Relaxed surfaces of HfN2Li2 (P-3m1)

Miller indices refer to the conventional cell with roughly a = 3.2 Å, c = 5.5 Å. A slab's termination, or an adsorbate's site, needn't be the most stable one. Unless it was free, the lattice is the bulk crystal's, which may come from another functional.

A (0001) slab (3 Hf, 6 Li and 6 N atoms), relaxed in r2SCAN:
15
Lattice="3.2438 0 0 -1.6219 2.8092 0 0 0 30.0047" pbc="T T F"
Li 0 1.873 7.505
N 1.622 0.936 8.385
Hf 0 0 9.582
N 0 1.873 10.785
Li 1.622 0.936 11.661
Li 0 1.873 12.923
N 1.622 0.936 13.801
Hf 0 0 15.002
N 0 1.873 16.203
Li 1.622 0.936 17.081
Li 0 1.873 18.344
N 1.622 0.936 19.22
Hf 0 0 20.423
N 0 1.873 21.619
Li 1.622 0.936 22.5

A (01-11) slab (6 Hf, 12 Li and 12 N atoms), relaxed in r2SCAN:
30
Lattice="3.2438 0 0 -1.6219 6.1074 0 0 0 28.885" pbc="T T F"
Li 1.622 3.456 7.369
N 0 4.646 7.962
Hf 1.622 6.024 8.326
N 1.622 1.484 8.51
Li 0 2.718 8.822
Li 0 4.658 10.027
N 1.622 5.886 10.404
Hf 1.622 1.363 10.658
N 0 2.797 10.983
Li 1.622 4.009 11.433
Li 1.622 6.001 12.464
N 1.622 1.089 12.912
Hf 0 2.566 13.21
N 1.622 4.085 13.475
Li 0 5.299 13.887
Li 1.622 1.162 14.998
N 0 2.376 15.41
Hf 1.622 3.894 15.675
N 0 5.372 15.973
Li 0 0.46 16.421
Li 0 2.452 17.452
N 1.622 3.664 17.902
Hf 0 5.098 18.227
N 0 0.575 18.481
Li 1.622 1.803 18.858
Li 1.622 3.743 20.063
N 0 4.976 20.374
Hf 0 0.437 20.559
N 1.622 1.814 20.923
Li 0 3.005 21.516
